Relaxed surfaces of Ir3Mn2Al2 (I4/mmm)

Miller indices refer to the conventional cell with roughly a = 3.0 Å, c = 21.5 Å. A slab's termination, or an adsorbate's site, needn't be the most stable one. Unless it was free, the lattice is the bulk crystal's, which may come from another functional.

A (001) slab (2 Al, 3 Ir and 2 Mn atoms), relaxed in r2SCAN:
7
Lattice="2.998 0 0 0 2.998 0 0 0 23.4898" pbc="T T F"
Mn 0 0 7.197
Ir 1.499 1.499 8.762
Al 0 0 10.221
Ir 1.499 1.499 11.746
Al 0 0 13.269
Ir 1.499 1.499 14.727
Mn 0 0 16.292

A (110) slab (10 Al, 15 Ir and 10 Mn atoms), relaxed in r2SCAN:
35
Lattice="4.2398 0 0 -2.1199 10.6843 0 0 0 22.7996" pbc="T T F"
Mn 2.12 4.42 6.996
Mn 0 6.265 6.996
Al 2.12 1.454 7.067
Al 0 9.231 7.067
Ir 0 0 7.305
Ir 0 2.877 7.273
Ir 2.12 7.808 7.273
Mn 0 4.599 9.172
Mn 2.12 6.085 9.173
Al 0 1.517 9.327
Ir 2.12 3.015 9.298
Ir 0 7.67 9.298
Al 2.12 9.167 9.327
Ir 2.12 0 9.359
Ir 0 0 11.4
Al 2.12 1.559 11.4
Ir 0 3.048 11.4
Mn 2.12 4.618 11.4
Mn 0 6.067 11.4
Ir 2.12 7.637 11.4
Al 0 9.126 11.4
Ir 2.12 0 13.441
Al 0 1.517 13.472
Ir 2.12 3.015 13.501
Ir 0 7.67 13.501
Al 2.12 9.167 13.473
Mn 0 4.599 13.627
Mn 2.12 6.085 13.627
Ir 0 0 15.494
Ir 0 2.877 15.526
Ir 2.12 7.808 15.526
Al 2.12 1.454 15.733
Al 0 9.231 15.733
Mn 2.12 4.42 15.804
Mn 0 6.265 15.803

A (107) slab (10 Al, 15 Ir and 10 Mn atoms), relaxed in r2SCAN:
35
Lattice="2.998 0 0 -1.499 14.9752 0 0 0 22.9644" pbc="T T F"
Mn 1.499 2.057 6.706
Mn 0 4.57 7.035
Ir 0 0.014 7.251
Al 0 8.762 7.273
Al 0 12.901 7.31
Ir 1.499 6.701 7.37
Ir 1.499 10.811 7.48
Mn 0 2.347 9.019
Mn 1.499 0.221 9.305
Ir 1.499 4.506 9.276
Al 0 6.63 9.367
Ir 1.499 8.743 9.516
Al 0 10.883 9.548
Ir 1.499 12.986 9.469
Ir 1.499 2.311 11.285
Mn 0 0.122 11.354
Al 0 4.414 11.354
Ir 1.499 6.574 11.483
Al 0 8.734 11.612
Mn 0 13.026 11.612
Ir 1.499 10.837 11.681
Al 0 2.264 13.418
Ir 1.499 0.162 13.498
Ir 1.499 4.405 13.45
Al 0 6.518 13.599
Ir 1.499 8.642 13.691
Mn 1.499 12.927 13.662
Mn 0 10.801 13.948
Ir 1.499 2.338 15.486
Ir 1.499 6.447 15.596
Al 0 0.247 15.656
Al 0 4.387 15.693
Ir 0 13.134 15.716
Mn 0 8.578 15.932
Mn 1.499 11.092 16.26
